Relaxed structures from a DFT study of SiH2I2 adsorbed on Si-terminated PtSi(011) (axes b < a < c) precovered with 3.8 CH2CHCH2 per nm²

They can include metastable forms and reference structures, such as a clean host or a free molecule. Learned potentials proposed many of the starting structures, and made any amorphous part.

A slab (C18H32I2Pt48Si49), relaxed in rev-vdW-DF2 with the first 48 atoms held:
149
Lattice="13.2958 0 0 -5.9615 11.8844 0 0 0 27.5" pbc="T T F"
Si 6.135 1.099 6
Si 12.101 1.52 6
Si 1.321 4.07 6
Si 7.286 4.491 6
Si -3.494 7.041 6
Si 2.472 7.462 6
Si 4.988 10.012 6
Si -2.342 10.433 6
Pt 3.877 0.831 6.859
Pt 8.06 2.352 6.859
Pt -0.938 3.802 6.859
Pt 3.245 5.323 6.859
Pt 7.544 6.773 6.859
Pt -1.569 8.294 6.859
Pt 2.729 9.744 6.859
Pt 6.912 11.265 6.859
Pt 10.164 0.376 7.21
Pt 1.167 1.826 7.21
Pt 5.35 3.347 7.21
Pt 9.648 4.797 7.21
Pt 0.535 6.318 7.21
Pt 4.834 7.768 7.21
Pt -4.279 9.289 7.21
Pt 0.019 10.739 7.21
Si 7.906 0.108 8.069
Si 10.422 2.658 8.069
Si 3.091 3.079 8.069
Si 5.607 5.629 8.069
Si -1.723 6.051 8.069
Si 0.793 8.601 8.069
Si 6.758 9.022 8.069
Si -4.021 11.572 8.069
Si 4.608 0.151 9.099
Si 7.124 2.701 9.099
Si -0.206 3.122 9.099
Si 2.31 5.672 9.099
Si 8.275 6.093 9.099
Si -2.505 8.643 9.099
Si 3.461 9.065 9.099
Si 5.977 11.615 9.099
Pt 0.567 0.984 9.958
Pt 4.866 2.433 9.958
Pt 9.049 3.955 9.958
Pt 0.051 5.405 9.958
Pt 4.234 6.926 9.958
Pt 8.533 8.376 9.958
Pt -0.58 9.897 9.958
Pt 3.719 11.347 9.958
Pt -2.691 6.401 10.247
Pt 6.938 0.469 10.277
Pt 11.182 1.957 10.258
Pt 2.119 3.437 10.282
Pt 6.363 4.926 10.25
Pt 1.551 7.903 10.264
Pt 5.791 9.38 10.253
Pt -3.265 10.877 10.25
Si 2.847 1.296 11.079
Si 8.94 1.642 11.086
Si -1.938 4.25 11.096
Si 4.123 4.608 11.082
Si 6.531 7.226 11.084
Si -0.702 7.589 11.078
Si 1.705 10.21 11.085
Si 7.772 10.575 11.091
Si -0.429 1.18 12.321
Si 5.526 1.615 12.287
Si 8.033 4.14 12.297
Si 0.721 4.56 12.288
Si 3.218 7.096 12.293
Si 9.183 7.542 12.267
Si -1.563 10.087 12.283
Si 4.357 10.542 12.292
Pt 10.522 0.979 13.041
Pt 5.707 3.934 13.029
Pt 10.027 5.327 12.973
Pt 0.891 6.885 13.027
Pt 5.191 8.302 12.989
Pt -3.924 9.871 12.98
Pt 3.592 0.385 13.139
Pt 1.548 2.353 13.124
Pt 0.401 11.291 13.093
Pt 7.818 1.858 13.174
Pt -1.213 3.377 13.228
Pt 3.011 4.805 13.174
Pt 7.247 6.337 13.193
Pt -1.838 7.794 13.186
Pt 2.433 9.302 13.16
Pt 6.634 10.755 13.211
Si 1.334 0.092 14.104
Si 3.843 2.675 14.132
Si 9.783 3.126 14.117
Si -0.987 5.682 14.106
Si 4.961 6.082 14.107
Si 7.505 8.629 14.065
Si 0.172 9.031 14.09
Si 2.677 11.621 14.118
C -1.707 7.739 15.491
C 6.864 10.602 15.537
H -2.752 7.93 15.76
C -0.745 8.882 15.771
H 5.824 10.777 15.823
C -5.484 11.75 15.802
H 5.03 0.299 15.874
H 7.383 4.141 15.857
C -1.21 6.358 15.876
H 2.447 6.496 15.933
C 7.368 9.208 15.871
H -1.291 9.83 15.909
H -0.083 0.794 15.995
C 4.375 2.39 15.96
H 5.411 2.774 16.003
C 9.421 3.327 15.991
C 4.63 6.204 15.991
H 3.463 10.313 16.038
C 3.065 11.343 15.981
H 9.829 0.153 16.282
H 9.108 2.319 16.312
C 8.36 4.319 16.323
H 4.605 5.151 16.328
C 4.346 0.969 16.408
H -1.972 5.769 16.407
C 3.369 6.901 16.372
H 6.613 8.613 16.406
H 8.314 9.196 16.434
H 10.376 3.563 16.493
H -0.283 6.373 16.467
H 5.507 6.678 16.463
H 3.747 3.026 16.604
H -0.091 8.707 16.644
H 1.003 10.855 16.576
H -4.777 11.577 16.631
C 1.852 11.5 16.831
I 0.753 3.535 16.939
C 8.512 5.391 17.109
C 3.294 7.967 17.177
H 7.684 6.076 17.301
C 3.584 0.48 17.395
H 2.339 8.438 17.418
H 9.463 5.618 17.599
H 4.186 8.405 17.636
H -2.331 11.309 17.676
C 7.67 0.486 17.837
H 2.901 1.116 17.963
H 8.483 1.15 18.143
H 6.733 0.562 18.39
H 1.084 6.106 18.895
Si 1.331 4.649 19.059
I 3.695 4.32 19.635
H 0.506 4.074 20.154

A slab (C18H32I2Pt48Si49), relaxed in rev-vdW-DF2 with the first 48 atoms held:
149
Lattice="13.2958 0 0 -5.9615 11.8844 0 0 0 27.5" pbc="T T F"
Si 6.135 1.099 6
Si 12.101 1.52 6
Si 1.321 4.07 6
Si 7.286 4.491 6
Si -3.494 7.041 6
Si 2.472 7.462 6
Si 4.988 10.012 6
Si -2.342 10.433 6
Pt 3.877 0.831 6.859
Pt 8.06 2.352 6.859
Pt -0.938 3.802 6.859
Pt 3.245 5.323 6.859
Pt 7.544 6.773 6.859
Pt -1.569 8.294 6.859
Pt 2.729 9.744 6.859
Pt 6.912 11.265 6.859
Pt 10.164 0.376 7.21
Pt 1.167 1.826 7.21
Pt 5.35 3.347 7.21
Pt 9.648 4.797 7.21
Pt 0.535 6.318 7.21
Pt 4.834 7.768 7.21
Pt -4.279 9.289 7.21
Pt 0.019 10.739 7.21
Si 7.906 0.108 8.069
Si 10.422 2.658 8.069
Si 3.091 3.079 8.069
Si 5.607 5.629 8.069
Si -1.723 6.051 8.069
Si 0.793 8.601 8.069
Si 6.758 9.022 8.069
Si -4.021 11.572 8.069
Si 4.608 0.151 9.099
Si 7.124 2.701 9.099
Si -0.206 3.122 9.099
Si 2.31 5.672 9.099
Si 8.275 6.093 9.099
Si -2.505 8.643 9.099
Si 3.461 9.065 9.099
Si 5.977 11.615 9.099
Pt 0.567 0.984 9.958
Pt 4.866 2.433 9.958
Pt 9.049 3.955 9.958
Pt 0.051 5.405 9.958
Pt 4.234 6.926 9.958
Pt 8.533 8.376 9.958
Pt -0.58 9.897 9.958
Pt 3.719 11.347 9.958
Pt 6.937 0.46 10.246
Pt 6.364 4.934 10.25
Pt 11.18 1.96 10.264
Pt 2.123 3.438 10.254
Pt -2.69 6.411 10.277
Pt 1.553 7.897 10.254
Pt 5.788 9.38 10.285
Pt -3.267 10.868 10.251
Si 2.863 1.284 11.084
Si 8.927 1.648 11.077
Si -1.962 4.268 11.086
Si 4.106 4.632 11.09
Si 6.514 7.239 11.08
Si -0.688 7.583 11.086
Si 1.728 10.192 11.088
Si 7.789 10.551 11.089
Si -0.449 1.151 12.296
Si 5.515 1.6 12.266
Si 8.066 4.145 12.283
Si 0.69 4.598 12.292
Si 3.241 7.121 12.321
Si 9.192 7.557 12.288
Si -1.598 10.081 12.297
Si 4.392 10.503 12.287
Pt 10.52 0.943 13.027
Pt 1.524 2.358 12.989
Pt 5.705 3.929 12.979
Pt 0.894 6.92 13.037
Pt -3.922 9.877 13.033
Pt 0.397 11.269 12.969
Pt 10.03 5.347 13.094
Pt 7.26 6.328 13.14
Pt 5.219 8.298 13.128
Pt 3.58 0.394 13.192
Pt 7.79 1.852 13.184
Pt -1.234 3.359 13.161
Pt 2.966 4.81 13.208
Pt -1.812 7.799 13.173
Pt 2.453 9.319 13.211
Pt 6.678 10.748 13.19
Si 1.297 0.14 14.113
Si 3.838 2.686 14.065
Si 9.8 3.087 14.092
Si -0.99 5.679 14.118
Si 5.002 6.032 14.102
Si 7.513 8.616 14.141
Si 0.154 9.065 14.109
Si 2.677 11.624 14.098
C 7.921 1.789 15.49
C 3.196 4.657 15.536
H 6.876 1.986 15.759
C 8.888 2.926 15.775
H 2.155 4.832 15.821
C 4.141 5.807 15.795
C 8.408 0.402 15.871
C 3.703 3.265 15.871
H 8.346 3.874 15.928
H 8.64 6.202 15.872
H -2.22 10.081 15.875
C 1 0.266 16.004
H 12.117 0.588 16.012
H -0.176 4.393 16.041
C -0.602 5.411 15.981
H 3.579 6.736 15.978
C 8.063 8.314 15.966
H -4.181 8.654 15.983
C -0.18 9.267 15.987
H 0.18 6.128 16.282
H -0.477 8.257 16.318
C -1.241 10.253 16.339
H -4.997 11.097 16.338
C -0.239 0.987 16.414
H 2.949 2.669 16.408
H 4.649 3.257 16.433
C 7.988 6.895 16.416
H 1.67 11.699 16.383
H 9.325 0.406 16.477
H 1.897 0.723 16.454
H 0.782 9.51 16.471
H 9.547 2.739 16.642
H 10.66 4.838 16.592
H 4.843 5.642 16.63
H 7.477 8.976 16.624
C -1.823 5.535 16.825
I 4.452 9.442 16.813
C -1.084 11.313 17.141
C -0.274 2.066 17.204
H 4.05 0.109 17.35
C 7.226 6.432 17.415
H -1.216 2.55 17.469
H 0.638 2.499 17.627
H -0.132 11.532 17.631
H 7.24 5.376 17.695
C -2.015 6.431 17.801
H 6.572 7.091 17.992
H -1.241 7.148 18.087
H -2.957 6.474 18.349
I 2.018 7.087 19.026
Si 3.282 9.197 18.962
H 2.311 10.315 19.11
H 4.264 9.18 20.078
